Relaxed structures from a DFT study of interstitial H near the interface of Hf0.5Zr0.5O2/SiO2 on Si(001)

They can include metastable forms and reference structures, such as a clean host or a free molecule. Learned potentials proposed many of the starting structures, and made any amorphous part.

A periodic cell (H5Hf17O130Si122Zr16, charge +1), relaxed in r2SCAN:
290
Lattice="10.8885 0 0 0 10.8885 0 1.0861 -0.355 38.0228" pbc="T T T"
O 2.874 2.731 0.165
O 8.334 8.121 0.222
Si 4.052 3.859 0.272
Si 9.481 9.274 0.251
Si 1.607 1.734 0.401
Si 2.021 7.042 0.359
Si 4.128 9.377 0.385
Si 7.223 6.969 0.489
Si 7.539 1.804 0.551
Si 9.213 3.584 0.589
Si 0.266 8.152 1.531
Si 2.843 0.035 1.574
Si 5.7 2.788 1.636
Si 8.51 0.028 1.706
Si 3.049 5.464 1.709
Si 5.657 8.202 1.73
Si 0.123 2.766 1.847
Si 8.341 5.388 1.789
Si 4.309 1.341 2.923
Si 9.816 6.797 2.992
Si 1.549 9.54 2.988
Si 7.062 9.573 3.035
Si 6.956 4.103 3.147
Si 1.586 4.164 3.058
Si 4.346 6.822 3.109
Si 9.804 1.304 3.19
Si 2.933 2.673 4.304
Si 5.657 0.023 4.374
Si 8.373 2.712 4.443
Si 0.232 5.48 4.441
Si 2.939 8.214 4.383
Si 8.435 8.174 4.363
Si 0.278 -0.041 4.491
Si 5.699 5.53 4.503
Si 4.485 3.88 5.585
Si 7.03 1.339 5.777
Si 1.627 1.377 5.801
Si 9.746 4.101 5.785
Si 1.543 6.901 5.76
Si 7.097 6.86 5.825
Si 9.753 9.512 5.797
Si 4.306 9.56 5.767
H 3.385 4.503 6.546
Si 8.393 -0.004 7.131
Si 0.226 2.742 7.139
Si 5.689 8.221 7.142
Si 2.968 0.025 7.171
Si 5.713 2.686 7.169
Si 8.416 5.462 7.18
Si 11.091 8.189 7.189
Si 2.721 5.695 7.365
Si 4.314 1.393 8.54
Si 9.734 1.374 8.497
Si 7.023 4.103 8.518
Si 1.582 9.549 8.52
Si 7.041 9.569 8.531
Si 1.504 4.117 8.583
Si 9.747 6.829 8.566
Si 4.353 6.864 8.553
Si 5.7 0.048 9.894
Si 11.068 -0.005 9.857
Si 8.359 2.719 9.878
Si 2.97 2.806 9.871
Si 5.668 5.446 9.901
Si 2.953 8.211 9.899
Si 8.372 8.197 9.909
Si 11.065 5.473 9.958
Si 1.57 1.397 11.105
Si 4.366 9.562 11.235
Si 7.036 1.375 11.318
Si 4.326 4.12 11.315
Si 9.668 4.092 11.253
Si 1.593 6.839 11.26
Si 7 6.831 11.26
Si 9.716 9.553 11.298
Si 2.973 0.105 12.439
Si 11.068 2.669 12.473
Si 2.973 5.532 12.644
Si 8.333 5.474 12.629
Si 11.116 8.193 12.618
Si 8.338 -0.023 12.729
Si 5.689 2.743 12.698
Si 5.687 8.199 12.665
Si 1.537 4.057 13.746
Si 1.675 9.627 13.784
Si 4.288 1.326 13.969
Si 9.79 1.338 13.968
Si 9.74 6.831 13.97
Si 7.01 4.134 14.084
Si 4.259 6.94 14.082
Si 7.009 9.498 14.19
Si 2.633 2.535 15.105
Si 10.948 5.2 15.113
Si 0.563 0.198 15.208
Si 8.733 2.979 15.237
Si 3.283 8.79 15.261
Si 5.103 10.416 15.281
Si 5.845 5.786 15.359
Si 8.247 7.864 15.498
O 1.572 1.409 15.635
O 9.854 4.097 15.704
O 7.064 6.783 15.79
H 0.861 5.832 16.183
O 3.068 3.35 16.435
O 8.187 2.198 16.559
O 11.209 10.26 16.601
H 5.384 -0.035 16.677
O 2.492 8.66 16.716
O 5.089 5.452 16.757
O 8.921 8.128 16.971
Si 1.292 9.373 17.581
O 6.485 3.605 17.878
Si 2.591 3.398 17.988
O 10.03 5.934 17.982
Si 7.854 2.754 18.051
O 1.066 3.996 18.078
Si 5.309 4.681 18.159
Si 9.788 7.521 18.221
O 11.23 8.256 18.254
O 9.227 3.502 18.529
O 2.671 1.911 18.585
O 3.827 4.224 18.667
Si 10.506 4.525 18.659
O 1.985 10.273 18.725
O 7.412 1.563 19.018
O 5.938 5.607 19.322
Si 2.077 0.777 19.561
O 8.996 7.753 19.639
O 0.572 1.28 19.92
O 6.645 10.116 20.002
O 10.752 4.799 20.221
Si 7.52 0.582 20.29
O 9.119 0.288 20.431
Si 6.389 5.239 20.84
O 2.95 0.609 20.901
Si 10.378 1.049 21.076
O 7.843 4.596 21.089
Si 9.212 8.034 21.232
Hf 6.002 8.845 21.347
O 5.308 4.187 21.474
O 6.377 6.715 21.53
O 10.412 8.985 21.533
O 7.09 1.236 21.691
O 3.28 5.777 21.705
Zr 9.742 4.502 21.842
O 10.031 2.441 21.903
O 4.151 8.262 21.933
O 9.354 6.641 22.105
O 7.879 8.633 22.055
O 2.877 3.161 22.2
Si 3.913 4.384 22.237
O 1.556 7.691 22.19
O 11.006 0.299 22.372
Si 3.029 7.199 22.417
O 5.397 10.315 22.614
Hf 3.17 1.063 22.818
Zr 0.689 9.241 23.141
O 11.323 4.82 23.175
O 2.576 9.991 23.31
Zr 7.604 6.676 23.375
Hf 6.593 0.878 23.585
O 4.913 1.975 23.623
O 1.602 1.831 23.762
O 3.857 4.613 23.896
O 6.478 5.044 23.854
Hf 10.441 1.564 23.982
O 8.422 1.995 24.037
O 8.876 4.896 23.962
O 3.35 7.215 24.09
O 5.887 7.643 24.094
Hf 1.864 3.841 24.212
Zr 4.437 9.221 24.169
O 11.489 7.846 24.719
Zr 10.448 6.036 24.79
O 8.746 7.484 24.845
O 10.633 10.65 24.794
O 6.26 10.169 24.927
Hf 5.048 5.951 25.027
O 3.723 0.344 25.108
Zr 7.529 3.639 25.066
O 11 3.097 25.297
O 1.411 5.485 25.512
O 6.594 1.696 25.592
Zr 4.553 2.231 25.795
O 2.708 3.029 25.952
O 5.601 4.049 25.971
Hf 2.159 7.33 26.065
O 3.718 8.775 26.088
O 6.722 6.285 26.363
O 3.782 6.056 26.567
O 8.634 9.757 26.591
O 9.796 6 26.669
Zr 6.83 -0.246 26.815
Hf 8.312 7.595 26.847
Hf 10.537 10.452 26.839
O 1.466 0.798 26.921
O 1.272 9.13 26.931
O 8.007 3.755 26.974
Zr 3.031 10.483 26.968
O 9.941 1.482 27.11
Hf 0.927 2.736 27.198
O 4.725 0.88 27.407
O 6.527 8.792 27.628
Zr 6.502 4.931 27.943
O 1.889 6.872 28.105
O 9.962 7.925 28.118
O 7.297 1.135 28.25
O 10.399 3.928 28.271
O 2.246 3.759 28.393
Hf 8.885 2.513 28.461
O 4.907 3.64 28.475
Zr 3.354 5.473 28.552
O 8.027 6.178 28.615
Hf 9.958 5.865 28.83
O 5.213 6.397 28.924
O 10.611 10.34 28.936
O 2.776 9.701 28.953
Zr 11.714 8.518 29.056
Zr 5.616 1.878 29.266
O 0.907 1.867 29.437
O 7.294 3.469 29.477
Hf 5.783 8.323 29.463
O 5.415 10.456 29.718
O 3.734 1.492 29.965
O 11.074 6.931 30.212
Hf 2.354 2.949 30.279
O 9.25 1.88 30.36
O 2.915 5.087 30.454
O 7.386 8.193 30.465
Hf 3.614 10.351 30.592
Zr 10.885 0.49 30.669
O 9.543 4.677 30.813
O 4.421 8.462 30.979
O 0.911 9.364 30.982
O 5.84 2.512 31.33
Zr 7.917 3.25 31.487
O 1.977 0.862 31.689
O 1.045 3.684 31.724
Si 10.575 4.508 32.032
Si 7.711 8.416 32.029
O 3.491 3.356 32.164
O 7.083 4.962 32.165
Hf 11.163 7.862 32.219
O 2.397 7.215 32.345
O 9.173 7.864 32.308
O 9.882 0.116 32.396
O 7.461 9.969 32.389
Zr 2.513 5.177 32.547
Si 4.832 2.597 32.605
O 7.793 1.718 32.745
O 11.221 5.814 32.717
O 3.225 9.838 32.784
O 6.506 7.613 32.867
Si 8.401 0.254 33.018
O 4.283 1.117 33.011
Hf 4.064 7.956 33.033
Si 2.767 0.476 33.077
O 9.767 3.596 33.15
O 4.737 5.954 33.053
Si 6.384 5.96 33.189
O 5.443 3.329 33.934
O 11.216 8.716 34.019
O 1.942 0.781 34.401
O 2.428 5.207 34.52
O 8.246 0.063 34.644
O 7.196 5.845 34.605
Si 9.99 3.443 34.801
O 3.418 7.629 34.909
O 11.513 2.887 35.159
O 9.27 7.473 35.347
O 8.802 2.514 35.353
O 3.492 2.555 35.434
O 9.65 4.914 35.373
Si 10.768 8.145 35.444
Si 1.963 1.964 35.516
Si 5.117 2.813 35.454
Si 2.447 6.469 35.526
Si 7.814 1.253 35.641
O 6.203 1.591 35.63
Si 8.501 6.063 35.554
O 11.833 6.997 35.853
O 5.445 3.827 36.701
O 10.814 9.241 36.686
O 1.871 1.281 36.993
O 2.88 5.885 36.993
O 8.164 0.79 37.148
O 7.888 5.995 37.066
H 5.868 9.591 37.202
H 10.799 3.674 37.297
O 4.139 7.877 37.953

A periodic cell (H5Hf17O130Si122Zr16, charge +1), relaxed in r2SCAN:
290
Lattice="10.8885 0 0 0 10.8885 0 1.0861 -0.355 38.0228" pbc="T T T"
O 2.868 2.745 0.156
O 8.336 8.134 0.214
Si 9.479 9.29 0.24
Si 4.042 3.878 0.265
Si 1.602 1.748 0.402
Si 2.031 7.068 0.353
Si 4.13 9.411 0.398
Si 7.529 1.822 0.546
Si 7.221 6.985 0.482
Si 9.203 3.6 0.587
Si 0.273 8.172 1.51
Si 2.845 0.069 1.596
Si 5.695 2.816 1.629
Si 8.508 0.047 1.693
Si 3.041 5.48 1.709
Si 5.654 8.215 1.727
Si 0.116 2.783 1.844
Si 8.329 5.401 1.787
Si 4.289 1.413 2.942
Si 9.828 6.81 2.959
Si 1.549 9.548 2.984
Si 7.058 9.597 3.019
Si 1.576 4.174 3.063
Si 4.36 6.823 3.108
Si 9.799 1.315 3.186
Si 6.944 4.125 3.151
Si 5.659 0.076 4.342
Si 8.462 8.199 4.315
Si 8.364 2.728 4.434
Si 2.945 2.754 4.365
Si 0.228 5.505 4.432
Si 2.927 8.194 4.37
Si 0.279 -0.033 4.48
Si 5.652 5.491 4.523
Si 7.139 6.84 5.733
Si 4.276 9.614 5.704
Si 1.623 1.387 5.785
Si 6.996 1.387 5.777
Si 4.273 4.087 5.798
Si 9.744 4.109 5.776
Si 1.572 6.867 5.78
Si 9.76 9.516 5.785
Si 5.906 8.438 6.917
Si 8.396 0.03 7.1
Si 0.212 2.726 7.13
Si 5.644 2.735 7.145
Si 2.854 5.418 7.112
Si 2.959 0.034 7.172
Si 8.404 5.464 7.175
Si 0.208 8.168 7.168
H 5.042 7.417 7.792
Si 4.318 1.392 8.537
Si 9.729 1.374 8.496
Si 1.536 4.089 8.525
Si 7.002 4.087 8.502
Si 1.568 9.537 8.502
Si 7.09 9.61 8.549
Si 9.754 6.814 8.55
Si 4.061 6.576 8.732
Si 11.057 -0.022 9.85
Si 5.687 0.039 9.891
Si 8.346 2.712 9.869
Si 2.95 2.773 9.867
Si 5.663 5.381 9.949
Si 11.086 5.44 9.911
Si 2.898 8.207 9.93
Si 8.376 8.168 9.902
Si 1.557 1.372 11.106
Si 9.676 4.08 11.228
Si 4.365 9.535 11.231
Si 7.027 1.362 11.316
Si 4.301 4.063 11.343
Si 1.554 6.807 11.274
Si 6.985 6.822 11.259
Si 9.705 9.535 11.297
Si 2.966 0.079 12.435
Si 11.055 2.65 12.466
Si 2.957 5.508 12.647
Si 8.331 5.454 12.612
Si 11.092 8.172 12.629
Si 8.326 -0.04 12.725
Si 5.679 2.706 12.717
Si 5.676 8.18 12.671
Si 1.521 4.033 13.748
Si 1.667 9.602 13.783
Si 4.274 1.292 13.979
Si 9.779 1.319 13.964
Si 9.72 6.807 13.974
Si 7.007 4.117 14.078
Si 4.245 6.916 14.081
Si 6.999 9.482 14.191
Si 2.62 2.512 15.106
Si 10.936 5.18 15.114
Si 0.551 0.176 15.205
Si 8.724 2.959 15.236
Si 3.271 8.764 15.265
Si 5.09 10.386 15.29
Si 5.834 5.765 15.356
Si 8.233 7.845 15.499
O 1.557 1.388 15.636
O 9.845 4.076 15.706
O 7.045 6.769 15.791
H 0.851 5.816 16.18
O 3.056 3.331 16.432
O 8.175 2.18 16.557
O 11.197 10.235 16.595
H 5.372 -0.067 16.687
O 2.479 8.637 16.719
O 5.074 5.43 16.751
O 8.908 8.111 16.97
Si 1.279 9.354 17.581
O 6.479 3.596 17.873
Si 7.845 2.739 18.049
Si 2.581 3.381 17.986
O 10.016 5.917 17.977
O 1.057 3.982 18.076
Si 5.299 4.666 18.156
Si 9.775 7.504 18.221
O 11.217 8.237 18.254
O 9.219 3.484 18.526
O 2.661 1.894 18.581
O 3.818 4.207 18.663
Si 10.496 4.51 18.658
O 1.971 10.259 18.722
O 7.396 1.552 19.016
O 5.927 5.596 19.317
Si 2.066 0.762 19.56
O 8.984 7.739 19.637
O 11.45 1.268 19.918
O 6.635 10.105 20
O 10.743 4.788 20.217
Si 7.51 0.571 20.288
O 9.11 0.28 20.424
Si 6.381 5.232 20.835
O 2.94 0.596 20.899
Si 10.367 1.04 21.072
O 7.835 4.589 21.081
Si 9.204 8.027 21.229
Hf 5.993 8.837 21.349
O 5.301 4.18 21.471
O 6.371 6.709 21.524
O 10.407 8.977 21.524
O 7.083 1.226 21.689
O 3.273 5.77 21.702
Zr 9.733 4.494 21.84
O 10.021 2.433 21.898
O 4.141 8.256 21.925
O 9.347 6.634 22.102
O 7.873 8.627 22.053
O 2.871 3.153 22.195
Si 3.907 4.377 22.235
O 1.547 7.683 22.187
O 10.991 0.291 22.37
Si 3.02 7.192 22.413
O 5.386 10.311 22.612
Hf 3.164 1.056 22.815
Zr 0.68 9.235 23.137
O 11.315 4.813 23.17
O 2.566 9.984 23.306
Zr 7.598 6.672 23.373
Hf 6.585 0.873 23.583
O 4.906 1.971 23.619
O 1.593 1.824 23.756
O 6.471 5.04 23.849
O 3.849 4.607 23.893
Hf 10.433 1.558 23.98
O 8.414 1.991 24.033
O 8.869 4.891 23.959
O 3.343 7.21 24.086
O 5.878 7.64 24.084
Hf 1.856 3.835 24.208
Zr 4.427 9.217 24.167
O 11.481 7.841 24.715
Zr 10.441 6.031 24.786
O 8.74 7.481 24.84
O 10.626 10.645 24.791
O 6.252 10.165 24.925
Hf 5.041 5.947 25.022
O 3.715 0.34 25.1
Zr 7.521 3.635 25.061
O 10.994 3.092 25.293
O 1.404 5.481 25.507
O 6.587 1.693 25.589
Zr 4.546 2.229 25.789
O 2.701 3.025 25.948
O 5.593 4.046 25.966
Hf 2.152 7.326 26.062
O 3.71 8.772 26.085
O 6.715 6.284 26.356
O 3.775 6.053 26.563
O 8.626 9.756 26.588
O 9.791 5.999 26.665
Zr 6.822 -0.247 26.813
Hf 8.306 7.593 26.843
Hf 10.529 10.45 26.837
O 1.459 0.796 26.917
O 1.265 9.128 26.926
O 8.001 3.754 26.968
Zr 3.023 10.481 26.963
O 9.934 1.48 27.107
Hf 0.921 2.734 27.197
O 4.717 0.879 27.401
O 6.52 8.79 27.623
Zr 6.496 4.931 27.938
O 1.883 6.871 28.101
O 9.956 7.925 28.112
O 7.29 1.136 28.246
O 10.392 3.928 28.267
O 2.24 3.759 28.389
Hf 8.879 2.512 28.457
O 4.901 3.641 28.472
Zr 3.349 5.472 28.55
O 8.021 6.179 28.609
Hf 9.953 5.865 28.826
O 5.208 6.398 28.92
O 2.77 9.702 28.947
O 10.604 10.34 28.933
Zr 11.709 8.518 29.052
Zr 5.61 1.879 29.263
O 0.902 1.868 29.432
O 7.289 3.47 29.472
Hf 5.778 8.324 29.458
O 5.409 10.458 29.712
O 3.728 1.493 29.961
O 11.069 6.932 30.207
Hf 2.348 2.951 30.277
O 9.245 1.881 30.355
O 2.909 5.089 30.451
O 7.383 8.198 30.459
Hf 3.608 10.353 30.587
Zr 10.879 0.491 30.666
O 9.538 4.68 30.808
O 4.415 8.464 30.971
O 0.907 9.366 30.977
O 5.834 2.515 31.325
Zr 7.911 3.253 31.483
O 1.972 0.866 31.686
O 1.04 3.686 31.72
Si 10.57 4.511 32.028
Si 7.708 8.42 32.023
O 3.485 3.359 32.16
O 7.078 4.965 32.159
Hf 11.16 7.864 32.215
O 2.393 7.217 32.338
O 9.17 7.867 32.302
O 9.877 0.121 32.393
O 7.457 9.972 32.385
Zr 2.508 5.18 32.546
Si 4.827 2.6 32.601
O 7.787 1.721 32.739
O 11.217 5.817 32.713
O 3.221 9.842 32.775
O 6.502 7.616 32.859
Si 8.396 0.258 33.015
O 4.278 1.12 33.007
O 4.734 5.957 33.049
Hf 4.061 7.96 33.025
Si 2.763 0.48 33.073
O 9.761 3.601 33.145
Si 6.38 5.963 33.185
O 5.438 3.335 33.928
O 11.216 8.72 34.011
O 1.938 0.783 34.399
O 2.425 5.219 34.518
O 8.238 0.069 34.641
O 7.195 5.85 34.599
Si 9.985 3.448 34.797
O 3.415 7.643 34.899
O 11.508 2.89 35.153
O 8.795 2.52 35.345
O 9.271 7.479 35.337
O 3.485 2.562 35.426
O 9.647 4.92 35.368
Si 10.767 8.153 35.438
Si 1.958 1.966 35.513
Si 5.11 2.821 35.45
Si 8.499 6.071 35.548
Si 2.448 6.484 35.522
Si 7.806 1.26 35.638
O 6.196 1.599 35.626
O 11.834 7.008 35.852
O 5.437 3.84 36.692
O 10.809 9.255 36.673
O 1.868 1.287 36.991
O 2.896 5.909 36.986
O 8.158 0.802 37.145
O 7.885 6.009 37.06
H 5.871 9.633 37.219
H 10.79 3.687 37.294
O 4.143 7.912 37.954

A periodic cell (H5Hf17O130Si122Zr16, net moment 1 μB), relaxed in r2SCAN:
290
Lattice="10.8885 0 0 0 10.8885 0 1.0861 -0.355 38.0228" pbc="T T T"
O 2.846 2.722 0.131
O 8.309 8.11 0.185
Si 4.025 3.847 0.279
Si 9.453 9.266 0.253
Si 1.583 1.725 0.401
Si 1.998 7.034 0.369
Si 4.099 9.371 0.394
Si 7.187 6.971 0.48
Si 7.506 1.793 0.56
Si 9.175 3.572 0.589
Si 0.235 8.141 1.529
Si 2.817 0.031 1.579
Si 5.668 2.772 1.643
Si 8.479 0.016 1.71
Si 3.022 5.453 1.716
Si 5.629 8.197 1.736
Si 0.094 2.758 1.839
Si 8.284 5.376 1.77
Si 4.267 1.343 2.939
Si 9.754 6.788 2.963
Si 1.527 9.525 2.985
Si 7.031 9.571 3.046
Si 1.553 4.147 3.06
Si 4.339 6.801 3.117
Si 9.78 1.293 3.19
Si 6.917 4.1 3.151
Si 2.921 2.694 4.332
Si 5.626 0.025 4.382
Si 8.343 2.708 4.437
Si 0.173 5.48 4.4
Si 2.917 8.188 4.378
Si 8.401 8.163 4.366
Si 5.64 5.473 4.53
Si 0.258 10.832 4.486
Si 4.256 4.018 5.733
Si 1.508 6.856 5.719
Si 1.607 1.363 5.787
Si 6.981 1.367 5.787
Si 9.727 4.089 5.777
Si 7.06 6.834 5.81
Si 4.285 9.541 5.768
Si 9.739 9.499 5.797
Si 2.693 5.261 6.901
Si 8.386 0.02 7.117
Si 0.204 2.713 7.134
Si 5.638 2.738 7.147
Si 5.731 8.259 7.138
Si 2.96 0.023 7.166
Si 8.401 5.456 7.172
Si 0.212 8.163 7.172
H 3.667 6.158 7.795
Si 4.324 1.389 8.536
Si 9.727 1.367 8.497
Si 1.527 4.078 8.515
Si 7.008 4.091 8.507
Si 9.754 6.817 8.55
Si 1.581 9.535 8.508
Si 7.071 9.588 8.524
Si 4.597 7.099 8.81
Si 11.08 -0.007 9.848
Si 5.713 0.05 9.886
Si 8.365 2.726 9.868
Si 2.981 2.802 9.851
Si 11.114 5.465 9.9
Si 8.394 8.195 9.899
Si 2.955 8.257 9.942
Si 5.735 5.448 9.952
Si 1.588 1.402 11.097
Si 9.705 4.106 11.221
Si 1.604 6.834 11.247
Si 7.045 1.383 11.311
Si 4.338 4.119 11.304
Si 7.054 6.838 11.287
Si 4.379 9.591 11.252
Si 9.735 9.552 11.293
Si 3 0.146 12.455
Si 11.081 2.675 12.453
Si 2.99 5.534 12.634
Si 8.404 5.487 12.636
Si 11.14 8.195 12.614
Si 8.352 -0.018 12.72
Si 5.706 2.754 12.695
Si 5.705 8.205 12.657
Si 1.552 4.056 13.733
Si 1.701 9.639 13.773
Si 9.808 1.347 13.956
Si 4.315 1.351 13.992
Si 9.786 6.841 13.995
Si 7.047 4.147 14.066
Si 4.279 6.944 14.074
Si 7.024 9.504 14.184
Si 2.646 2.543 15.102
Si 10.982 5.197 15.121
Si 0.583 0.207 15.195
Si 8.758 2.99 15.227
Si 5.872 5.791 15.342
Si 3.302 8.795 15.253
Si 5.121 10.42 15.281
Si 8.262 7.872 15.492
O 1.591 1.413 15.647
O 9.882 4.099 15.722
O 7.084 6.787 15.802
H 0.907 5.796 16.201
O 3.061 3.37 16.438
O 8.201 2.215 16.556
O 11.219 10.269 16.594
H 5.401 -0.048 16.685
O 5.114 5.443 16.744
O 2.506 8.666 16.715
O 8.923 8.146 16.979
Si 1.302 9.381 17.565
O 6.485 3.594 17.909
Si 7.865 2.757 18.044
Si 2.596 3.412 17.986
O 10.036 5.948 17.988
O 1.07 4.002 18.102
Si 5.315 4.685 18.148
Si 9.796 7.538 18.214
O 11.239 8.27 18.256
O 9.227 3.514 18.545
O 2.682 1.927 18.596
O 3.832 4.24 18.667
Si 10.507 4.537 18.658
O 1.991 10.281 18.72
O 7.441 1.554 19.01
O 5.941 5.615 19.317
Si 2.079 0.784 19.55
O 9.006 7.763 19.642
O 0.572 1.284 19.916
O 6.65 10.119 20.002
O 10.747 4.813 20.225
Si 7.527 0.584 20.286
O 9.123 0.281 20.451
Si 6.381 5.242 20.833
O 2.946 0.613 20.899
Si 10.386 1.051 21.074
O 7.834 4.602 21.1
Si 9.21 8.037 21.233
Hf 5.999 8.844 21.338
O 5.299 4.191 21.47
O 6.367 6.716 21.531
O 10.401 8.993 21.554
O 7.085 1.243 21.684
O 3.272 5.782 21.703
Zr 9.738 4.504 21.836
O 10.033 2.441 21.905
O 4.147 8.266 21.934
O 9.352 6.644 22.108
O 7.872 8.63 22.054
O 2.867 3.166 22.197
Si 3.905 4.388 22.232
O 1.552 7.697 22.19
O 11.025 0.308 22.37
Si 3.024 7.204 22.416
O 5.4 10.313 22.609
Hf 3.162 1.068 22.811
Zr 0.687 9.248 23.146
O 11.317 4.823 23.176
O 2.577 9.995 23.311
Zr 7.598 6.674 23.369
Hf 6.588 0.882 23.576
O 4.906 1.975 23.616
O 1.601 1.837 23.767
O 3.851 4.616 23.891
O 6.472 5.044 23.852
Hf 10.439 1.57 23.978
O 8.419 1.997 24.034
O 8.87 4.898 23.965
O 3.345 7.217 24.089
O 5.882 7.642 24.095
Hf 1.859 3.846 24.212
Zr 4.436 9.224 24.165
O 11.483 7.85 24.72
Zr 10.441 6.041 24.787
O 8.738 7.485 24.842
O 10.626 10.653 24.789
O 6.258 10.172 24.922
Hf 5.043 5.952 25.025
O 3.721 0.347 25.109
Zr 7.524 3.641 25.062
O 10.995 3.099 25.296
O 1.404 5.489 25.512
O 6.588 1.699 25.586
Zr 4.547 2.231 25.791
O 2.704 3.033 25.952
O 5.595 4.051 25.967
Hf 2.156 7.333 26.065
O 3.713 8.779 26.086
O 6.715 6.287 26.36
O 3.776 6.057 26.564
O 8.628 9.759 26.589
O 9.789 6.004 26.666
Zr 6.825 -0.242 26.81
Hf 8.305 7.596 26.845
Hf 10.531 10.454 26.837
O 1.46 0.799 26.913
O 1.267 9.133 26.929
O 8.001 3.758 26.97
Zr 3.025 10.485 26.968
O 9.933 1.483 27.107
Hf 0.921 2.737 27.2
O 4.721 0.883 27.404
O 6.516 8.799 27.622
Zr 6.495 4.933 27.941
O 1.889 6.879 28.104
O 9.954 7.927 28.114
O 7.291 1.139 28.245
O 10.392 3.931 28.266
O 2.238 3.763 28.389
Hf 8.879 2.515 28.459
O 4.899 3.645 28.47
Zr 3.349 5.474 28.553
O 8.019 6.182 28.61
Hf 9.95 5.866 28.83
O 5.207 6.401 28.92
O 10.603 10.343 28.93
O 2.768 9.709 28.953
Zr 11.706 8.519 29.056
Zr 5.608 1.882 29.266
O 0.897 1.87 29.425
O 7.287 3.471 29.471
Hf 5.769 8.329 29.458
O 5.41 10.467 29.717
O 3.723 1.498 29.954
O 11.07 6.929 30.204
Hf 2.342 2.952 30.277
O 9.244 1.884 30.354
O 2.906 5.087 30.449
O 7.374 8.196 30.454
Hf 3.609 10.36 30.593
Zr 10.875 0.492 30.667
O 9.532 4.683 30.804
O 4.409 8.469 30.971
O 0.892 9.365 30.978
O 5.825 2.52 31.323
Zr 7.905 3.255 31.487
O 1.965 0.865 31.677
O 1.029 3.685 31.717
Si 10.56 4.511 32.029
Si 7.699 8.415 32.02
O 7.061 4.967 32.143
O 3.475 3.356 32.158
Hf 11.151 7.865 32.225
O 2.383 7.217 32.336
O 9.16 7.859 32.29
O 9.868 0.119 32.387
O 7.451 9.967 32.377
Si 4.818 2.599 32.602
Zr 2.5 5.178 32.551
O 7.777 1.714 32.725
O 11.208 5.816 32.712
O 3.206 9.839 32.773
O 6.491 7.614 32.852
Si 8.386 0.254 33.014
O 4.269 1.111 32.985
O 4.72 5.956 33.038
Hf 4.047 7.958 33.035
Si 2.75 0.479 33.07
O 9.743 3.601 33.139
Si 6.367 5.96 33.177
O 5.427 3.329 33.929
O 11.192 8.725 34.012
O 1.92 0.783 34.387
O 2.419 5.212 34.513
O 8.227 0.063 34.634
O 7.181 5.841 34.584
Si 9.968 3.443 34.799
O 3.4 7.629 34.898
O 11.495 2.888 35.137
O 8.777 2.509 35.329
O 9.25 7.473 35.318
O 3.471 2.553 35.406
O 9.625 4.915 35.362
Si 10.744 8.15 35.442
Si 1.943 1.962 35.512
Si 5.098 2.811 35.457
Si 8.477 6.067 35.549
Si 2.429 6.471 35.531
Si 7.793 1.249 35.642
O 6.182 1.583 35.609
O 11.811 6.995 35.824
O 5.426 3.819 36.698
O 10.793 9.239 36.679
O 1.851 1.274 36.978
O 2.856 5.886 36.988
O 7.848 6.009 37.045
O 8.145 0.788 37.141
H 5.838 9.581 37.205
H 10.749 3.637 37.283
O 4.115 7.867 37.947
